Relaxed structures: Pm-3m NdHg(110) on P-3m1 CaCd2As2(0001)

4 cells of NdHg(110) on 5 of CaCd2As2(0001), with [001] along [1-100]; the film is strained by +2.3% and +0.2% in the plane and −0.8% along its normal. The learned potential PET-MAD placed the film on the substrate, for up to three pairs of terminations. DFT then relaxed up to 6 Å on each side of the interface, with the rest of the substrate held and the rest of the film rigid, and the same atoms of each slab alone.

The interface (40 As, 20 Ca, 40 Cd, 20 Hg and 20 Nd atoms), relaxed in r2SCAN+rVV10:
140
Lattice="0 7.617 0 -10.9942 -3.8085 0 0 0 53.76" pbc="T T F"
Cd -8.797 -2.537 6.851
Cd -6.598 1.271 6.851
Cd -2.201 1.271 6.851
Cd -4.399 5.08 6.851
Cd -0.002 5.08 6.851
As -6.601 -1.268 7.421
As -8.8 2.54 7.421
As -4.402 2.54 7.421
As -0.004 2.54 7.421
As -2.203 6.349 7.421
Ca -10.992 -3.804 9.225
Ca -8.793 0.005 9.225
Ca -4.396 0.005 9.225
Ca -6.595 3.813 9.225
Ca -2.197 3.813 9.225
As -8.796 -2.539 10.907
As -6.597 1.27 10.907
As -2.2 1.27 10.907
As -4.398 5.078 10.907
As -0.001 5.078 10.907
Cd -6.596 -1.27 11.818
Cd -8.795 2.539 11.818
Cd -4.398 2.539 11.818
Cd 0 2.539 11.818
Cd -2.199 6.348 11.818
Cd -8.795 -2.539 13.725
Cd -6.596 1.27 13.725
Cd -2.199 1.27 13.725
Cd -4.398 5.078 13.725
Cd 0 5.078 13.725
As -6.596 -1.27 14.662
As -8.795 2.539 14.662
As -4.398 2.539 14.662
As 0 2.539 14.662
As -2.199 6.348 14.662
Ca -8.795 0 16.349
Ca -4.398 0 16.349
Ca 0 0 16.349
Ca -6.596 3.809 16.349
Ca -2.199 3.809 16.349
As -8.795 -2.539 18.035
As -6.596 1.27 18.035
As -2.199 1.27 18.035
As -4.398 5.078 18.035
As 0 5.078 18.035
Cd -6.596 -1.27 18.973
Cd -8.795 2.539 18.973
Cd -4.398 2.539 18.973
Cd 0 2.539 18.973
Cd -2.199 6.348 18.973
Cd -8.795 -2.539 20.88
Cd -6.596 1.27 20.88
Cd -2.199 1.27 20.88
Cd -4.398 5.078 20.88
Cd 0 5.078 20.88
As -6.596 -1.27 21.817
As -8.795 2.539 21.817
As -4.398 2.539 21.817
As 0 2.539 21.817
As -2.199 6.348 21.817
Ca -8.795 0 23.504
Ca -4.398 0 23.504
Ca 0 0 23.504
Ca -6.596 3.809 23.504
Ca -2.199 3.809 23.504
As -8.795 -2.539 25.191
As -6.596 1.27 25.191
As -2.199 1.27 25.191
As -4.398 5.078 25.191
As 0 5.078 25.191
Cd -6.596 -1.27 26.128
Cd -8.795 2.539 26.128
Cd -4.398 2.539 26.128
Cd 0 2.539 26.128
Cd -2.199 6.348 26.128
Cd -8.795 -2.539 28.035
Cd -6.596 1.27 28.035
Cd -2.199 1.27 28.035
Cd -4.398 5.078 28.035
Cd 0 5.078 28.035
As -10.992 -1.272 28.975
As -6.602 -1.276 28.96
As -8.798 2.538 28.973
As -4.396 2.556 28.968
As -2.191 6.341 28.962
Ca -4.395 -0.008 30.594
Ca -8.781 -0.009 30.689
Ca -6.634 3.834 30.653
Ca -2.162 3.833 30.66
Ca -0.014 7.608 30.694
As -6.479 1.197 32.305
As -2.321 1.199 32.334
As -8.937 -2.531 32.495
As -10.843 1.276 32.498
As -4.395 5.267 32.542
Cd -4.41 2.72 33.032
Cd -8.5 2.547 33.306
Cd -0.283 2.548 33.305
Cd -6.783 -1.274 33.407
Cd -2.003 6.332 33.412
Nd -4.386 0.503 35.12
Nd -9.628 -2.955 35.537
Nd -10.119 0.839 35.542
Nd -4.387 4.65 35.618
Hg -7.139 2.521 35.881
Hg -1.619 2.529 35.889
Hg -7.091 -1.11 36.163
Hg -1.675 6.505 36.165
Hg -4.395 2.423 38.102
Hg -4.392 -0.965 38.2
Hg -9.841 -1.147 38.292
Hg -9.938 2.675 38.277
Nd -7.182 0.766 38.521
Nd -1.617 0.772 38.53
Nd -7.08 4.468 38.501
Nd -1.703 4.465 38.493
Nd -9.894 -3.071 41.088
Hg -7.145 -1.167 41.088
Nd -9.894 0.738 41.088
Nd -4.397 0.738 41.088
Hg -7.145 2.642 41.088
Hg -1.648 2.642 41.088
Nd -4.397 4.546 41.088
Hg -1.648 6.451 41.088
Nd -7.145 0.735 43.824
Nd -1.648 0.735 43.824
Nd -7.145 4.543 43.824
Nd -1.648 4.543 43.824
Hg -9.889 -1.162 43.979
Hg -4.392 -1.162 43.979
Hg -9.889 2.647 43.979
Hg -4.392 2.647 43.979
Hg -7.15 -1.165 46.554
Hg -7.15 2.644 46.554
Hg -1.653 2.644 46.554
Hg -1.653 6.452 46.554
Nd -9.896 -3.07 46.666
Nd -9.896 0.739 46.666
Nd -4.399 0.739 46.666
Nd -4.399 4.547 46.666

The strained slab of Pm-3m NdHg(110) alone (20 Hg and 20 Nd atoms), relaxed in r2SCAN+rVV10:
40
Lattice="0 7.617 0 -10.9942 -3.8085 0 0 0 25.6" pbc="T T F"
Nd -9.878 -3.034 7.56
Hg -7.129 -1.13 7.57
Nd -9.878 0.774 7.56
Nd -4.38 0.774 7.559
Hg -7.129 2.678 7.57
Hg -1.632 2.678 7.57
Nd -4.38 4.583 7.56
Hg -1.632 6.487 7.571
Hg -9.876 -1.13 10.082
Hg -4.379 -1.129 10.083
Nd -7.128 0.773 10.15
Hg -9.875 2.679 10.082
Hg -4.378 2.679 10.081
Nd -7.128 4.581 10.149
Nd -1.631 0.773 10.15
Nd -1.631 4.582 10.15
Nd -9.878 -3.034 12.795
Hg -7.129 -1.13 12.795
Nd -9.878 0.775 12.795
Nd -4.381 0.775 12.795
Hg -7.129 2.679 12.795
Hg -1.632 2.679 12.795
Nd -4.381 4.583 12.795
Hg -1.632 6.487 12.795
Nd -7.129 0.771 15.531
Nd -1.632 0.771 15.531
Nd -7.129 4.58 15.531
Nd -1.632 4.58 15.531
Hg -9.873 -1.125 15.686
Hg -4.376 -1.125 15.686
Hg -9.873 2.684 15.686
Hg -4.376 2.684 15.686
Hg -7.134 -1.128 18.261
Hg -7.134 2.681 18.261
Hg -1.637 2.681 18.261
Hg -1.637 6.489 18.261
Nd -9.88 -3.033 18.373
Nd -9.88 0.776 18.373
Nd -4.383 0.776 18.373
Nd -4.383 4.584 18.373
